Relaxed structures from a DFT study of S substituting for Cu at the (211) twin boundary in θ-CuAl2

They can include metastable forms and reference structures, such as a clean host or a free molecule. Learned potentials proposed many of the starting structures, and made any amorphous part.

A periodic cell (96 Al, 47 Cu and 1 S atoms), relaxed in r2SCAN with the first 24 atoms held:
144
Lattice="6.8402 -4.8015 0 1.689 9.603 0 0 0 28.1067" pbc="T T T"
Cu 1.464 2.077 0.713
Cu 2.308 6.878 0.713
Al 4.456 -0.753 1.02
Al 5.3 4.048 1.02
Al 5.98 -3.622 1.318
Al 6.825 1.18 1.318
Al 1.536 -0.371 1.495
Al 2.381 4.43 1.495
Al 3.8 1.877 1.702
Al 4.644 6.678 1.702
Cu 6.787 -1.255 1.821
Cu 7.631 3.546 1.821
Cu 1.587 2.341 26.371
Cu 2.431 7.142 26.371
Al 5.429 0.671 26.752
Al 6.273 5.473 26.752
Al 0.71 0.084 27.033
Al 1.554 4.885 27.033
Al 2.979 -1.721 27.088
Al 3.823 3.08 27.088
Al 6.177 -1.979 27.387
Al 7.022 2.823 27.387
Cu 3.087 0.707 27.653
Cu 3.932 5.509 27.653
Cu 5.326 0.273 3.05
Cu 6.173 5.075 3.049
Al 1.445 2.018 3.246
Al 2.291 6.821 3.256
Al 5.307 -2.215 3.698
Al 3.004 -0.622 3.662
Al 6.15 2.588 3.696
Al 3.85 4.184 3.664
Al 7.638 -0.128 3.996
Al 8.482 4.675 4
Cu 3.799 1.706 4.226
Cu 4.645 6.51 4.224
Cu 2.288 3.147 5.371
Cu 3.134 7.953 5.386
Al 5.295 0.14 5.581
Al 6.137 4.961 5.586
Al 6.796 -2.512 5.912
Al 7.646 2.283 5.903
Al 2.296 0.681 6.031
Al 3.148 5.484 6.034
Al 3.801 -1.974 6.329
Al 4.653 2.835 6.308
Cu 7.649 -0.199 6.539
Cu 8.479 4.615 6.54
Cu 5.292 -3.532 7.703
Cu 6.145 1.261 7.672
Al 2.278 3.051 7.924
Al 3.11 7.848 7.928
Al 3.793 0.386 8.227
Al 6.137 -1.209 8.338
Al 6.977 3.58 8.32
Al 4.64 5.202 8.253
Al 0.77 0.925 8.689
Al 1.651 5.704 8.684
Cu 4.616 2.723 8.8
Cu 3.784 -2.058 8.863
Cu 2.226 -0.625 10.042
Cu 3.148 4.18 10.094
Al 5.26 -3.582 10.241
Al 6.149 1.155 10.18
Al 3.034 1.692 10.51
Al 0.776 3.3 10.548
Al 3.975 6.578 10.614
Al 1.602 8.097 10.553
Al 5.52 3.808 10.846
Al 4.566 -0.891 10.986
Cu 0.731 0.832 11.285
Cu 1.624 5.622 11.278
Cu 6.847 2.335 12.318
Cu 5.989 -2.431 12.356
Al 3.613 4.767 12.52
Al 4.633 1.506 12.575
Al 2.176 -0.697 12.659
Al 7.361 4.656 12.789
Al 6.857 -0.17 12.868
Al 5.408 6.625 13.077
Al 2.181 6.854 13.404
Cu 4.492 -0.673 13.6
Al 1.104 1.616 13.581
S 3.103 2.932 13.839
Cu 7.024 3.013 14.724
Cu 6.241 -1.84 14.819
Al 3.219 0.735 15.114
Al 4.038 5.761 15.177
Al 6.093 0.708 15.375
Al 2.548 8.57 15.402
Al 7.04 5.359 15.509
Al 1.534 3.793 15.616
Al 3.907 -1.801 15.821
Al 4.857 3.26 15.868
Cu 1.699 6.238 15.924
Cu 0.881 1.386 16.03
Cu 2.39 -0.172 17.192
Cu 3.207 4.657 17.178
Al 6.235 -1.896 17.407
Al 7.121 2.921 17.383
Al 4.732 0.706 17.714
Al 2.41 2.321 17.821
Al 5.565 5.502 17.766
Al 3.233 7.124 17.8
Al 0.071 0.221 18.126
Al 0.889 5.054 18.112
Cu 3.907 -1.631 18.345
Cu 4.743 3.174 18.356
Cu 5.407 -3.098 19.52
Cu 6.247 1.711 19.504
Al 2.405 -0.126 19.724
Al 3.234 4.692 19.716
Al 0.915 2.54 20.027
Al 1.745 7.339 20.028
Al 5.404 -0.625 20.139
Al 6.242 4.173 20.163
Al 3.899 2.003 20.442
Al 4.741 6.792 20.442
Cu 0.068 0.21 20.661
Cu 0.899 5.01 20.662
Cu 2.406 3.525 21.826
Cu 3.253 8.322 21.823
Al 5.405 -3.066 22.059
Al 6.255 1.739 22.058
Al 3.905 -0.439 22.379
Al 1.58 1.195 22.434
Al 4.746 4.365 22.386
Al 2.422 5.997 22.429
Al 6.899 -0.939 22.774
Al 7.747 3.862 22.778
Cu 3.914 2.031 22.985
Cu 4.755 6.831 22.988
Cu 5.4 0.575 24.184
Cu 6.247 5.377 24.186
Al 3.256 8.338 24.349
Al 2.412 3.534 24.35
Al 6.892 -3.369 24.623
Al 7.734 1.436 24.617
Al 4.531 -1.757 24.833
Al 5.374 3.046 24.831
Al 3.076 0.833 25.094
Al 3.918 5.63 25.093
Cu 6.905 -0.889 25.321
Cu 7.75 3.912 25.324

A periodic cell (96 Al, 47 Cu and 1 S atoms), relaxed in r2SCAN with the first 24 atoms held:
144
Lattice="6.8402 -4.8015 0 1.689 9.603 0 0 0 28.1067" pbc="T T T"
Cu 1.464 2.077 0.713
Cu 2.308 6.878 0.713
Al 4.456 -0.753 1.02
Al 5.3 4.048 1.02
Al 5.98 -3.622 1.318
Al 6.825 1.18 1.318
Al 1.536 -0.371 1.495
Al 2.381 4.43 1.495
Al 3.8 1.877 1.702
Al 4.644 6.678 1.702
Cu 6.787 -1.255 1.821
Cu 7.631 3.546 1.821
Cu 1.587 2.341 26.371
Cu 2.431 7.142 26.371
Al 5.429 0.671 26.752
Al 6.273 5.473 26.752
Al 0.71 0.084 27.033
Al 1.554 4.885 27.033
Al 2.979 -1.721 27.088
Al 3.823 3.08 27.088
Al 6.177 -1.979 27.387
Al 7.022 2.823 27.387
Cu 3.087 0.707 27.653
Cu 3.932 5.509 27.653
Cu 5.317 0.296 3.047
Cu 6.166 5.097 3.044
Al 1.447 2.049 3.251
Al 2.294 6.85 3.251
Al 5.301 -2.19 3.697
Al 2.999 -0.58 3.662
Al 6.141 2.612 3.687
Al 3.848 4.228 3.662
Al 7.627 -0.09 3.984
Al 8.474 4.713 3.988
Cu 3.791 1.751 4.227
Cu 4.642 6.554 4.225
Cu 2.285 3.212 5.373
Cu 3.123 8.01 5.375
Al 5.284 0.205 5.579
Al 6.138 5.024 5.588
Al 6.789 -2.441 5.911
Al 7.633 2.359 5.895
Al 2.273 0.748 6.025
Al 3.133 5.547 6.023
Al 3.792 -1.917 6.324
Al 4.638 2.917 6.318
Cu 7.626 -0.108 6.516
Cu 8.476 4.687 6.526
Cu 5.298 -3.448 7.711
Cu 6.109 1.364 7.667
Al 2.248 3.153 7.905
Al 3.122 7.953 7.932
Al 3.783 0.452 8.199
Al 4.643 5.311 8.224
Al 6.077 -1.102 8.27
Al 6.949 3.671 8.274
Al 1.599 5.82 8.646
Al 0.764 0.984 8.716
Cu 3.76 -1.963 8.86
Cu 4.609 2.818 8.867
Cu 3.125 4.329 9.996
Cu 2.214 -0.505 10.121
Al 5.309 -3.406 10.228
Al 6.094 1.279 10.221
Al 2.899 1.81 10.361
Al 1.649 8.139 10.441
Al 0.678 3.479 10.458
Al 4.015 6.628 10.664
Al 5.543 4.038 10.883
Al 4.556 -0.792 11.031
Cu 1.602 5.714 11.224
Cu 6.138 -2.336 12.283
Cu 6.915 2.491 12.26
Al 3.428 4.614 12.518
S 2.902 2.34 12.618
Al 7.73 4.792 12.565
Al 2.177 -0.875 12.662
Al 6.898 -0.095 12.899
Al 5.573 6.554 12.998
Al 4.969 1.724 13.447
Al 2.206 6.724 13.425
Cu 4.55 -0.713 13.633
Al 1.075 1.41 13.647
Cu 5.575 4.174 13.635
Cu 6.27 -2.002 14.803
Cu 7.083 2.687 14.807
Al 4.093 5.552 15.099
Al 3.289 0.725 15.262
Al 2.594 8.401 15.434
Al 7.085 5.18 15.473
Al 6.205 0.365 15.634
Al 1.622 3.562 15.639
Al 3.919 -1.92 15.806
Al 4.77 2.973 15.849
Cu 1.776 6.035 15.957
Cu 0.923 1.221 16.051
Cu 2.395 -0.352 17.23
Cu 3.264 4.512 17.182
Al 6.269 -2.065 17.404
Al 7.108 2.734 17.368
Al 5.629 5.351 17.719
Al 4.727 0.547 17.791
Al 3.266 6.96 17.831
Al 2.432 2.157 17.882
Al 0.07 0.039 18.14
Al 0.938 4.885 18.139
Cu 3.936 -1.798 18.359
Cu 4.772 3.04 18.352
Cu 5.437 -3.237 19.523
Cu 6.273 1.575 19.512
Al 2.433 -0.243 19.742
Al 3.272 4.571 19.723
Al 1.77 7.226 20.047
Al 0.924 2.425 20.057
Al 5.42 -0.762 20.163
Al 6.265 4.043 20.151
Al 3.921 1.893 20.459
Al 4.765 6.678 20.458
Cu 0.081 0.097 20.68
Cu 0.923 4.905 20.674
Cu 2.422 3.436 21.831
Cu 3.267 8.232 21.831
Al 5.428 -3.148 22.063
Al 6.272 1.661 22.055
Al 3.92 -0.503 22.383
Al 1.6 1.105 22.447
Al 4.767 4.298 22.381
Al 2.439 5.91 22.447
Al 6.911 -1.011 22.788
Al 7.752 3.786 22.789
Cu 3.929 1.971 22.994
Cu 4.775 6.77 22.991
Cu 5.41 0.529 24.185
Cu 6.25 5.33 24.193
Al 2.428 3.5 24.346
Al 3.274 8.3 24.347
Al 6.896 -3.392 24.62
Al 7.743 1.41 24.621
Al 4.535 -1.795 24.838
Al 5.381 3.004 24.839
Al 3.079 0.801 25.104
Al 3.915 5.603 25.101
Cu 6.912 -0.911 25.322
Cu 7.759 3.891 25.321

A periodic cell (96 Al, 47 Cu and 1 S atoms), relaxed in r2SCAN with the first 24 atoms held:
144
Lattice="6.8402 -4.8015 0 1.689 9.603 0 0 0 28.1067" pbc="T T T"
Cu 1.464 2.077 0.713
Cu 2.308 6.878 0.713
Al 4.456 -0.753 1.02
Al 5.3 4.048 1.02
Al 5.98 -3.622 1.318
Al 6.825 1.18 1.318
Al 1.536 -0.371 1.495
Al 2.381 4.43 1.495
Al 3.8 1.877 1.702
Al 4.644 6.678 1.702
Cu 6.787 -1.255 1.821
Cu 7.631 3.546 1.821
Cu 1.587 2.341 26.371
Cu 2.431 7.142 26.371
Al 5.429 0.671 26.752
Al 6.273 5.473 26.752
Al 0.71 0.084 27.033
Al 1.554 4.885 27.033
Al 2.979 -1.721 27.088
Al 3.823 3.08 27.088
Al 6.177 -1.979 27.387
Al 7.022 2.823 27.387
Cu 3.087 0.707 27.653
Cu 3.932 5.509 27.653
Cu 5.329 0.288 3.054
Cu 6.172 5.092 3.054
Al 1.46 2.049 3.259
Al 2.301 6.852 3.26
Al 5.313 -2.197 3.706
Al 3.008 -0.582 3.668
Al 6.156 2.606 3.701
Al 3.855 4.22 3.667
Al 7.641 -0.095 3.998
Al 8.483 4.708 4.003
Cu 3.811 1.746 4.23
Cu 4.651 6.55 4.235
Cu 2.304 3.205 5.386
Cu 3.145 8.009 5.398
Al 5.304 0.211 5.607
Al 6.149 5.019 5.606
Al 6.809 -2.444 5.921
Al 7.649 2.359 5.916
Al 2.315 0.741 6.044
Al 3.16 5.538 6.046
Al 3.811 -1.909 6.343
Al 4.662 2.893 6.329
Cu 7.654 -0.118 6.539
Cu 8.491 4.686 6.549
Cu 5.308 -3.448 7.73
Cu 6.159 1.356 7.71
Al 2.31 3.149 7.941
Al 3.144 7.944 7.945
Al 6.155 -1.118 8.334
Al 3.816 0.502 8.259
Al 6.986 3.675 8.334
Al 4.65 5.298 8.271
Al 0.822 1.019 8.663
Al 1.668 5.807 8.675
Cu 3.808 -1.977 8.896
Cu 4.654 2.837 8.875
Cu 2.315 -0.519 10.062
Cu 3.177 4.29 10.097
Al 6.167 1.319 10.235
Al 5.304 -3.504 10.263
Al 0.822 3.423 10.523
Al 1.667 8.213 10.522
Al 3.141 1.82 10.649
Al 4.035 6.605 10.727
Al 4.667 -0.778 10.984
Al 5.508 3.976 11.032
Cu 0.811 0.944 11.205
Cu 1.661 5.734 11.239
Cu 6.121 -2.319 12.284
Cu 7.019 2.46 12.339
Al 2.354 -0.548 12.598
Al 3.159 4.119 12.682
Al 4.691 1.672 12.816
Al 7.028 -0.098 12.936
Al 7.865 4.779 12.91
Al 5.574 6.517 13.017
Al 2.58 6.814 13.217
Al 1.529 2.029 13.308
Cu 4.647 -0.688 13.558
Cu 5.522 4.028 13.623
Cu 6.27 -2.044 14.73
Al 3.252 0.747 15.005
Al 4.143 5.544 15.071
S 6.752 2.554 15.238
Al 2.743 8.513 15.223
Al 1.679 3.724 15.373
Al 7.09 5.274 15.484
Al 6.06 0.269 15.558
Al 3.918 -1.859 15.742
Al 4.476 2.904 15.817
Cu 1.838 6.191 15.84
Cu 0.951 1.309 15.867
Cu 2.402 -0.237 17.115
Cu 3.198 4.594 17.142
Al 6.265 -2.03 17.334
Al 7.121 2.87 17.573
Al 5.572 5.394 17.69
Al 4.683 0.632 17.76
Al 2.35 2.254 17.803
Al 3.205 7.078 17.762
Al 0.097 0.168 18.048
Al 0.885 4.94 18.077
Cu 3.898 -1.732 18.276
Cu 4.703 3.103 18.341
Cu 5.396 -3.188 19.465
Cu 6.219 1.612 19.503
Al 2.395 -0.203 19.674
Al 3.222 4.631 19.7
Al 0.886 2.469 20.018
Al 1.754 7.251 20.037
Al 5.386 -0.725 20.113
Al 6.214 4.098 20.15
Al 3.872 1.922 20.436
Al 4.741 6.736 20.418
Cu 0.05 0.131 20.622
Cu 0.891 4.937 20.645
Cu 2.39 3.462 21.815
Cu 3.247 8.272 21.806
Al 5.404 -3.125 22.024
Al 6.246 1.683 22.045
Al 3.907 -0.482 22.351
Al 1.567 1.135 22.415
Al 4.733 4.319 22.377
Al 2.415 5.938 22.422
Al 6.888 -0.994 22.77
Al 7.741 3.814 22.766
Cu 3.904 1.984 22.975
Cu 4.754 6.79 22.969
Cu 5.395 0.54 24.175
Cu 6.244 5.346 24.174
Al 2.408 3.507 24.336
Al 3.254 8.311 24.334
Al 6.892 -3.389 24.613
Al 7.734 1.416 24.612
Al 4.527 -1.788 24.817
Al 5.37 3.017 24.821
Al 3.066 0.807 25.094
Al 3.914 5.612 25.093
Cu 6.904 -0.905 25.317
Cu 7.747 3.895 25.315

A periodic cell (96 Al, 47 Cu and 1 S atoms), relaxed in r2SCAN with the first 24 atoms held:
144
Lattice="6.8402 -4.8015 0 1.689 9.603 0 0 0 28.1067" pbc="T T T"
Cu 1.464 2.077 0.713
Cu 2.308 6.878 0.713
Al 4.456 -0.753 1.02
Al 5.3 4.048 1.02
Al 5.98 -3.622 1.318
Al 6.825 1.18 1.318
Al 1.536 -0.371 1.495
Al 2.381 4.43 1.495
Al 3.8 1.877 1.702
Al 4.644 6.678 1.702
Cu 6.787 -1.255 1.821
Cu 7.631 3.546 1.821
Cu 1.587 2.341 26.371
Cu 2.431 7.142 26.371
Al 5.429 0.671 26.752
Al 6.273 5.473 26.752
Al 0.71 0.084 27.033
Al 1.554 4.885 27.033
Al 2.979 -1.721 27.088
Al 3.823 3.08 27.088
Al 6.177 -1.979 27.387
Al 7.022 2.823 27.387
Cu 3.087 0.707 27.653
Cu 3.932 5.509 27.653
Cu 5.32 0.278 3.05
Cu 6.166 5.077 3.05
Al 1.44 2.023 3.25
Al 2.286 6.824 3.257
Al 5.301 -2.21 3.696
Al 2.998 -0.613 3.668
Al 6.144 2.592 3.7
Al 3.841 4.191 3.67
Al 7.625 -0.122 4.001
Al 8.472 4.682 4.001
Cu 3.789 1.716 4.228
Cu 4.638 6.52 4.224
Cu 2.273 3.158 5.383
Cu 3.121 7.965 5.384
Al 5.276 0.153 5.586
Al 6.123 4.97 5.589
Al 6.776 -2.5 5.921
Al 7.631 2.298 5.915
Al 2.287 0.693 6.04
Al 3.126 5.497 6.027
Al 3.783 -1.962 6.334
Al 4.631 2.847 6.322
Cu 7.619 -0.183 6.543
Cu 8.463 4.629 6.54
Cu 5.268 -3.522 7.712
Cu 6.112 1.278 7.688
Al 2.25 3.062 7.931
Al 3.093 7.861 7.927
Al 3.768 0.408 8.25
Al 4.604 5.223 8.246
Al 6.107 -1.195 8.343
Al 6.949 3.602 8.32
Al 0.749 0.93 8.695
Al 1.608 5.731 8.678
Cu 4.604 2.758 8.835
Cu 3.755 -2.05 8.868
Cu 2.216 -0.611 10.056
Cu 3.092 4.197 10.061
Al 6.095 1.215 10.209
Al 5.234 -3.57 10.252
Al 1.594 8.104 10.521
Al 3.039 1.716 10.559
Al 0.743 3.312 10.558
Al 3.939 6.559 10.643
Al 4.556 -0.883 10.983
Al 5.44 3.875 10.954
Cu 0.742 0.87 11.291
Cu 1.557 5.651 11.254
Cu 6.005 -2.401 12.369
Cu 6.841 2.357 12.367
Al 3.325 4.565 12.514
Al 2.159 -0.732 12.651
Al 4.595 1.555 12.665
Al 7.543 4.651 12.711
Al 6.805 -0.141 12.857
Al 5.394 6.532 12.962
Al 2.239 6.82 13.408
Cu 4.466 -0.723 13.566
Cu 5.408 4.101 13.645
Al 0.853 1.363 13.851
S 2.714 2.706 13.921
Cu 7.161 2.947 14.809
Cu 6.185 -1.841 14.86
Al 3.327 0.709 15.13
Al 4.063 5.62 15.127
Al 6.162 0.648 15.433
Al 2.608 8.646 15.406
Al 7.116 5.377 15.476
Al 1.477 3.729 15.699
Al 3.872 -1.884 15.806
Al 4.926 3.157 15.93
Cu 1.774 6.189 15.935
Cu 2.421 -0.151 17.153
Cu 3.228 4.602 17.182
Al 6.258 -1.958 17.357
Al 7.203 2.906 17.418
Al 4.754 0.682 17.733
Al 5.596 5.48 17.741
Al 2.418 2.262 17.805
Al 3.265 7.126 17.784
Al 0.156 0.248 18.085
Al 0.909 5.016 18.128
Cu 3.922 -1.654 18.336
Cu 4.79 3.161 18.372
Cu 5.436 -3.12 19.49
Cu 6.273 1.689 19.518
Al 2.428 -0.146 19.708
Al 3.257 4.668 19.709
Al 0.938 2.518 20.017
Al 1.777 7.334 20.015
Al 5.431 -0.659 20.129
Al 6.286 4.161 20.15
Al 3.913 1.978 20.435
Al 4.763 6.776 20.433
Cu 0.095 0.195 20.652
Cu 0.926 4.994 20.659
Cu 2.429 3.514 21.824
Cu 3.272 8.309 21.828
Al 5.425 -3.085 22.045
Al 6.274 1.725 22.06
Al 3.924 -0.452 22.368
Al 1.595 1.183 22.433
Al 4.774 4.355 22.371
Al 2.441 5.986 22.431
Al 6.916 -0.953 22.772
Al 7.764 3.853 22.769
Cu 3.927 2.02 22.979
Cu 4.775 6.82 22.983
Cu 5.409 0.566 24.179
Cu 6.257 5.368 24.184
Al 2.422 3.529 24.348
Al 3.27 8.329 24.35
Al 6.898 -3.371 24.618
Al 7.742 1.43 24.616
Al 4.536 -1.762 24.831
Al 5.38 3.039 24.828
Al 3.082 0.831 25.093
Al 3.925 5.627 25.092
Cu 6.91 -0.893 25.32
Cu 7.758 3.908 25.32

A periodic cell (96 Al and 48 Cu atoms), relaxed in r2SCAN with the first 24 atoms held:
144
Lattice="6.8402 -4.8015 0 1.689 9.603 0 0 0 28.1067" pbc="T T T"
Cu 1.464 2.077 0.713
Cu 2.308 6.878 0.713
Al 4.456 -0.753 1.02
Al 5.3 4.048 1.02
Al 5.98 -3.622 1.318
Al 6.825 1.18 1.318
Al 1.536 -0.371 1.495
Al 2.381 4.43 1.495
Al 3.8 1.877 1.702
Al 4.644 6.678 1.702
Cu 6.787 -1.255 1.821
Cu 7.631 3.546 1.821
Cu 1.587 2.341 26.371
Cu 2.431 7.142 26.371
Al 5.429 0.671 26.752
Al 6.273 5.473 26.752
Al 0.71 0.084 27.033
Al 1.554 4.885 27.033
Al 2.979 -1.721 27.088
Al 3.823 3.08 27.088
Al 6.177 -1.979 27.387
Al 7.022 2.823 27.387
Cu 3.087 0.707 27.653
Cu 3.932 5.509 27.653
Cu 5.324 0.301 3.054
Cu 6.169 5.103 3.054
Al 1.456 2.066 3.263
Al 2.3 6.867 3.266
Al 5.311 -2.182 3.706
Al 3.007 -0.557 3.673
Al 6.155 2.619 3.704
Al 3.852 4.245 3.672
Al 7.633 -0.076 3.998
Al 8.477 4.727 4
Cu 3.805 1.773 4.236
Cu 4.65 6.577 4.235
Cu 2.294 3.237 5.393
Cu 3.142 8.045 5.399
Al 5.301 0.245 5.606
Al 6.147 5.055 5.611
Al 6.8 -2.399 5.927
Al 7.646 2.404 5.922
Al 3.154 5.576 6.045
Al 2.313 0.775 6.06
Al 3.806 -1.867 6.343
Al 4.655 2.935 6.331
Cu 7.646 -0.073 6.551
Cu 8.491 4.733 6.552
Cu 5.305 -3.393 7.728
Cu 6.148 1.401 7.718
Al 2.294 3.189 7.94
Al 3.146 8.01 7.956
Al 3.803 0.554 8.29
Al 6.984 3.734 8.342
Al 4.655 5.366 8.267
Al 6.139 -1.069 8.356
Al 0.806 1.063 8.691
Al 1.653 5.886 8.659
Cu 3.798 -1.907 8.895
Cu 4.643 2.89 8.863
Cu 3.141 4.359 10.036
Cu 2.296 -0.462 10.107
Al 5.295 -3.419 10.268
Al 6.126 1.384 10.257
Al 0.817 3.49 10.559
Al 1.653 8.322 10.573
Al 3.166 1.874 10.695
Al 4.029 6.681 10.734
Al 4.614 -0.714 11.032
Al 5.498 4.08 10.972
Cu 1.629 5.851 11.207
Cu 0.798 1.018 11.253
Cu 6.093 -2.233 12.313
Cu 6.952 2.59 12.31
Al 3.184 4.413 12.479
Al 2.27 -0.518 12.719
Al 6.945 0.078 12.925
Al 4.691 1.748 12.925
Al 7.871 4.854 13.093
Al 5.537 6.581 13.068
Al 1.462 2.136 13.326
Al 2.394 6.924 13.315
Cu 4.615 -0.66 13.616
Cu 5.459 4.112 13.598
Cu 3.254 3.192 14.496
Cu 6.115 -2.329 14.759
Cu 7.152 2.728 14.761
Al 3.194 0.791 15.1
Al 4.066 5.56 15.095
Al 2.514 8.552 15.426
Al 6.066 0.357 15.486
Al 6.921 5.111 15.621
Al 1.257 3.434 15.742
Al 3.835 -1.862 15.754
Cu 1.711 5.951 15.851
Al 5.024 2.921 15.96
Cu 2.347 -0.276 17.109
Cu 3.155 4.364 17.066
Al 6.114 -2.196 17.302
Al 7.222 2.697 17.419
Al 4.688 0.525 17.736
Al 3.208 6.942 17.708
Al 5.46 5.322 17.796
Al 2.366 2.086 17.888
Al 0.094 0.088 18.085
Al 0.851 4.802 18.094
Cu 3.845 -1.795 18.309
Cu 4.735 2.999 18.37
Cu 5.38 -3.259 19.474
Cu 6.247 1.53 19.489
Al 2.39 -0.26 19.686
Al 3.218 4.527 19.661
Al 1.761 7.197 19.986
Al 5.379 -0.799 20.117
Al 0.869 2.389 20.064
Al 6.237 4.008 20.141
Al 3.883 1.85 20.443
Al 4.717 6.647 20.421
Cu 0.04 0.064 20.644
Cu 0.904 4.868 20.631
Cu 2.403 3.416 21.819
Cu 3.24 8.206 21.8
Al 5.4 -3.17 22.027
Al 6.254 1.626 22.033
Al 3.904 -0.526 22.358
Al 1.567 1.082 22.426
Al 4.747 4.28 22.368
Al 2.414 5.885 22.421
Al 6.896 -1.038 22.771
Al 7.731 3.767 22.77
Cu 3.908 1.946 22.973
Cu 4.753 6.751 22.971
Cu 5.398 0.511 24.17
Cu 6.24 5.317 24.176
Al 2.416 3.489 24.333
Al 3.26 8.289 24.327
Al 6.891 -3.401 24.612
Al 7.736 1.399 24.613
Al 4.523 -1.81 24.823
Al 5.369 2.99 24.82
Al 3.066 0.788 25.097
Al 3.912 5.591 25.098
Cu 6.905 -0.919 25.317
Cu 7.751 3.884 25.314

A periodic cell (96 Al, 47 Cu and 1 S atoms), relaxed in r2SCAN with the first 24 atoms held:
144
Lattice="6.8402 -4.8015 0 1.689 9.603 0 0 0 28.1067" pbc="T T T"
Cu 1.464 2.077 0.713
Cu 2.308 6.878 0.713
Al 4.456 -0.753 1.02
Al 5.3 4.048 1.02
Al 5.98 -3.622 1.318
Al 6.825 1.18 1.318
Al 1.536 -0.371 1.495
Al 2.381 4.43 1.495
Al 3.8 1.877 1.702
Al 4.644 6.678 1.702
Cu 6.787 -1.255 1.821
Cu 7.631 3.546 1.821
Cu 1.587 2.341 26.371
Cu 2.431 7.142 26.371
Al 5.429 0.671 26.752
Al 6.273 5.473 26.752
Al 0.71 0.084 27.033
Al 1.554 4.885 27.033
Al 2.979 -1.721 27.088
Al 3.823 3.08 27.088
Al 6.177 -1.979 27.387
Al 7.022 2.823 27.387
Cu 3.087 0.707 27.653
Cu 3.932 5.509 27.653
Cu 5.329 0.296 3.058
Cu 6.174 5.099 3.057
Al 1.457 2.054 3.261
Al 2.305 6.863 3.266
Al 5.32 -2.19 3.713
Al 3.009 -0.57 3.673
Al 6.157 2.617 3.705
Al 3.854 4.234 3.671
Al 7.648 -0.089 3.995
Al 8.484 4.716 4.005
Cu 3.81 1.761 4.229
Cu 4.655 6.566 4.236
Cu 2.304 3.216 5.394
Cu 3.149 8.031 5.404
Al 5.311 0.225 5.597
Al 6.154 5.04 5.612
Al 6.813 -2.421 5.934
Al 7.658 2.385 5.926
Al 2.311 0.758 6.047
Al 3.157 5.56 6.033
Al 4.66 2.916 6.336
Al 3.814 -1.893 6.352
Cu 7.664 -0.094 6.545
Cu 8.493 4.702 6.568
Cu 5.318 -3.417 7.735
Cu 6.154 1.38 7.682
Al 2.305 3.163 7.947
Al 3.164 7.967 7.953
Al 4.637 5.334 8.243
Al 6.159 -1.101 8.333
Al 3.815 0.525 8.256
Al 6.985 3.707 8.372
Al 0.837 1.037 8.689
Al 1.668 5.862 8.692
Cu 3.81 -1.946 8.905
Cu 4.662 2.853 8.892
Cu 2.358 -0.469 10.103
Cu 3.13 4.297 10.061
Al 6.153 1.249 10.166
Al 5.358 -3.426 10.259
Al 1.719 8.255 10.504
Al 0.811 3.449 10.559
Al 3.225 1.831 10.742
Al 3.986 6.656 10.741
Al 5.427 4.234 10.882
Al 4.674 -0.757 11.04
Cu 0.812 0.917 11.291
Cu 1.632 5.759 11.28
S 6.716 2.784 12.22
Cu 6.142 -2.294 12.32
Al 3.158 4.163 12.611
Al 2.311 -0.621 12.695
Al 4.602 1.778 13.133
Al 5.569 6.609 13.061
Al 7.259 -0.219 13.182
Al 1.613 2.054 13.347
Al 8.047 4.97 13.305
Al 2.514 6.76 13.324
Cu 4.692 -0.626 13.598
Cu 5.405 4.213 13.657
Cu 6.172 -2.175 14.77
Cu 7.049 2.773 14.755
Al 3.2 0.751 15.139
Al 4.099 5.619 15.173
Al 2.531 8.36 15.414
Al 6.091 0.402 15.512
Al 1.574 3.545 15.567
Al 6.923 5.149 15.673
Al 3.903 -1.825 15.783
Al 4.699 2.947 15.779
Cu 1.689 6.009 15.786
Cu 0.844 1.178 15.893
Cu 2.332 -0.323 17.146
Cu 3.167 4.496 17.129
Al 6.218 -2.083 17.347
Al 7.049 2.704 17.332
Al 4.674 0.564 17.73
Al 2.349 2.146 17.813
Al 5.455 5.368 17.811
Al 3.17 6.968 17.774
Al 0.023 0.041 18.098
Al 0.863 4.872 18.074
Cu 3.874 -1.759 18.317
Cu 4.702 3.023 18.313
Cu 5.378 -3.231 19.478
Cu 6.22 1.567 19.477
Al 2.374 -0.228 19.695
Al 3.211 4.568 19.681
Al 0.876 2.42 20.019
Al 1.719 7.225 20.003
Al 5.372 -0.761 20.133
Al 6.215 4.031 20.13
Al 3.873 1.883 20.435
Al 4.714 6.684 20.428
Cu 0.029 0.094 20.643
Cu 0.879 4.897 20.637
Cu 2.387 3.432 21.806
Cu 3.229 8.229 21.799
Al 5.391 -3.15 22.028
Al 6.238 1.65 22.03
Al 3.887 -0.508 22.37
Al 1.56 1.104 22.414
Al 4.735 4.292 22.366
Al 2.4 5.906 22.418
Al 6.881 -1.019 22.769
Al 7.725 3.783 22.769
Cu 3.9 1.964 22.977
Cu 4.741 6.761 22.968
Cu 5.392 0.525 24.175
Cu 6.236 5.328 24.174
Al 2.408 3.495 24.331
Al 3.253 8.296 24.328
Al 6.891 -3.397 24.611
Al 7.73 1.406 24.617
Al 4.518 -1.801 24.815
Al 5.364 3 24.82
Al 3.063 0.793 25.097
Al 3.908 5.6 25.094
Cu 6.901 -0.914 25.314
Cu 7.747 3.889 25.313
